Relaxed point defects in TlAgCd2As2Se6 (I-42m)

Each is one defect in a periodic cell, named by the atoms that it adds and removes. Nearby atoms may have rearranged, and its site needn't be the most stable one. Unless it was free, the lattice is the bulk crystal's, which may come from another functional.

Ge in place of one As atom (Ag4As7Cd8GeSe24Tl4, charge +1), relaxed in r2SCAN+rVV10:
48
Lattice="10.5385 0 0 0 -10.5385 0 0 0 -11.7001" pbc="T T T"
Se 6.182 -8.651 -10.353
Se 8.679 -6.263 -10.389
Se 1.921 -4.34 -10.396
Se 4.295 -1.83 -10.35
Se 1.181 -9.373 -10.093
Tl 5.761 -4.762 -10.143
Se 9.226 -1.318 -10.089
As 7.951 -7.991 -8.886
Ag 0.033 -5.284 -8.919
As 2.548 -2.59 -8.892
Ag 5.281 -10.525 -8.819
As 7.818 -2.735 -8.691
Ge 2.285 -8.249 -8.355
Se 6.51 -6.525 -7.55
Se 3.99 -4.041 -7.547
Tl 10.276 -0.366 -7.372
Se 9.589 -3.486 -7.257
Se 7.108 -0.983 -7.214
Se 0.766 -7.063 -7.079
Se 3.474 -9.74 -7.047
Cd 5.27 -2.365 -5.862
Cd 5.335 -8.237 -5.825
Cd 8.189 -5.266 -5.85
Cd 2.254 -5.209 -5.831
Se 0.923 -3.308 -4.561
Se 7.204 -9.599 -4.547
Se 9.617 -7.022 -4.46
Se 3.531 -0.92 -4.468
Tl 0.507 -10.022 -4.215
Se 3.969 -6.544 -4.224
Se 6.544 -3.997 -4.152
As 2.678 -2.688 -3.058
As 7.848 -7.857 -3.04
Ag 5.395 -10.486 -2.89
Ag 0.049 -5.132 -2.915
As 2.578 -7.959 -2.802
As 7.967 -2.56 -2.758
Se 9.274 -9.319 -1.701
Tl 5.158 -5.332 -1.656
Se 1.241 -1.252 -1.705
Se 4.333 -8.657 -1.337
Se 1.851 -6.213 -1.345
Se 8.649 -4.358 -1.319
Se 6.167 -1.895 -1.309
Cd 10.517 -7.57 -0.057
Cd 2.999 -0.019 -0.064
Cd 7.47 -10.521 -0.013
Cd 0.023 -3.059 -0.028

Ge in place of one As atom (Ag4As7Cd8GeSe24Tl4, atomic moments summing to 0.6 μB), relaxed in r2SCAN+rVV10:
48
Lattice="10.5385 0 0 0 -10.5385 0 0 0 -11.7001" pbc="T T T"
Se 8.673 -6.271 -10.381
Se 1.884 -4.354 -10.379
Se 4.284 -1.832 -10.353
Se 6.171 -8.683 -10.338
Se 1.25 -9.296 -10.063
Tl 5.79 -4.736 -10.123
Se 9.233 -1.31 -10.079
As 7.939 -7.995 -8.877
Ag 0.009 -5.313 -8.853
As 2.547 -2.601 -8.889
Ag 5.259 -0.011 -8.765
As 7.846 -2.703 -8.645
Ge 2.594 -7.941 -8.515
Se 6.492 -6.542 -7.536
Se 3.984 -4.044 -7.534
Tl 0.001 -0.174 -7.537
Se 9.61 -3.456 -7.22
Se 7.144 -0.95 -7.181
Se 3.427 -9.693 -7.088
Se 0.826 -7.114 -7.112
Cd 8.213 -5.278 -5.871
Cd 5.27 -2.325 -5.881
Cd 5.294 -8.318 -5.831
Cd 2.198 -5.254 -5.839
Se 7.168 -9.623 -4.506
Se 9.564 -7.092 -4.478
Se 0.912 -3.354 -4.524
Se 3.461 -0.974 -4.478
Tl 0.512 -10.03 -4.269
Se 3.972 -6.55 -4.222
Se 6.54 -3.997 -4.174
As 7.815 -7.867 -3.013
As 2.671 -2.725 -3.027
Ag 5.311 -10.533 -2.91
Ag 10.523 -5.209 -2.938
As 2.575 -7.959 -2.805
As 7.953 -2.574 -2.757
Se 9.268 -9.327 -1.697
Tl 5.115 -5.311 -1.659
Se 1.228 -1.269 -1.698
Se 1.825 -6.215 -1.352
Se 4.323 -8.672 -1.339
Se 8.63 -4.37 -1.312
Se 6.159 -1.901 -1.304
Cd 2.943 -10.537 -0.03
Cd 7.475 -10.528 -0.009
Cd 10.527 -7.613 -0.023
Cd 0.004 -3.059 -0.019

Ge in place of one As atom (Ag8As15Cd16GeSe48Tl8, charge -1), relaxed in r2SCAN+rVV10:
96
Lattice="-10.5385 10.5385 0 10.5385 10.5385 0 0 10.5385 -11.7001" pbc="T T T"
Cd 0 13.57 -11.673
Cd -7.552 21.089 -11.682
Cd 2.972 21.118 -11.686
Cd 7.559 21.086 -11.689
Cd 0.014 28.846 -11.678
Se -1.921 14.915 -10.423
Se -6.205 19.189 -10.396
Se 4.311 19.226 -10.408
Se -4.289 22.919 -10.391
Se 6.209 22.952 -10.37
Se -1.885 25.459 -10.413
Se 1.719 16.827 -10.324
Se 1.743 27.377 -10.291
Tl 4.477 15.2 -10.207
Se 1.24 11.789 -10.09
Tl -5.832 15.481 -10.122
Se -1.246 19.901 -9.961
Se 1.257 22.386 -10.007
Se 9.263 19.897 -9.945
As -2.57 13.165 -8.914
As 2.601 18.523 -8.897
As -7.936 18.562 -8.865
As -2.56 23.699 -8.921
Ag -5.207 21.022 -8.811
Ag 5.304 21.041 -8.813
Ge 2.713 13.285 -8.71
Ag -0.084 15.738 -8.733
As 2.681 23.827 -8.654
Ag -0.082 26.332 -8.703
As -2.69 18.432 -8.629
As 7.828 18.41 -8.623
Se -4.003 14.634 -7.564
Se 6.511 14.619 -7.609
Se 4.021 17.063 -7.571
Se -6.517 17.11 -7.509
Tl 0.594 10.381 -7.448
Tl 0.633 20.649 -7.39
Se 3.533 11.508 -7.232
Se 0.928 13.937 -7.162
Se -0.937 17.679 -7.175
Se 3.524 22.117 -7.211
Se 9.585 17.71 -7.139
Se -3.351 20.187 -7.139
Se 7.142 20.179 -7.147
Se 0.957 24.503 -7.148
Cd 5.246 12.956 -5.889
Cd 2.272 15.787 -5.901
Cd 8.241 15.8 -5.888
Cd 5.244 18.833 -5.888
Cd -5.259 13.013 -5.817
Cd -8.224 15.824 -5.825
Cd -2.25 15.808 -5.835
Cd -5.255 18.889 -5.832
Se 0.967 17.687 -4.569
Se 3.382 20.178 -4.568
Se 0.959 7.127 -4.49
Se 3.363 9.622 -4.528
Se -3.503 11.561 -4.451
Se 7.029 11.555 -4.486
Se -0.93 13.91 -4.54
Se 9.584 13.949 -4.533
Tl -0.562 10.14 -4.314
Tl -0.575 20.722 -4.283
Se -3.986 17.093 -4.171
Se 6.518 17.078 -4.195
Se 4.027 14.626 -4.148
Se -6.502 14.65 -4.082
As 2.704 18.414 -3.083
As 2.706 7.878 -3.017
As -2.653 13.273 -3.007
As 7.846 13.27 -3.038
Ag 0.09 15.767 -3.011
Ag 0.05 5.216 -2.936
Ag -5.339 10.515 -2.889
Ag 5.227 10.503 -2.9
As -2.602 7.987 -2.842
As -7.95 13.163 -2.774
As 2.584 13.167 -2.807
As -2.574 18.547 -2.83
Se 1.252 9.373 -1.719
Se -1.223 11.818 -1.671
Se 9.265 11.829 -1.682
Se 1.279 19.893 -1.746
Tl 5.818 15.444 -1.585
Se -1.771 6.284 -1.382
Tl -4.561 15.438 -1.436
Se -1.693 16.842 -1.402
Se 1.894 4.366 -1.275
Se -4.324 8.675 -1.335
Se 6.234 8.669 -1.319
Se -6.201 12.419 -1.305
Se 4.331 12.413 -1.334
Se 1.92 14.927 -1.309
Cd -0.015 7.734 -0.008
Cd -2.954 10.528 -0.02
Cd 0.021 13.616 -0.005
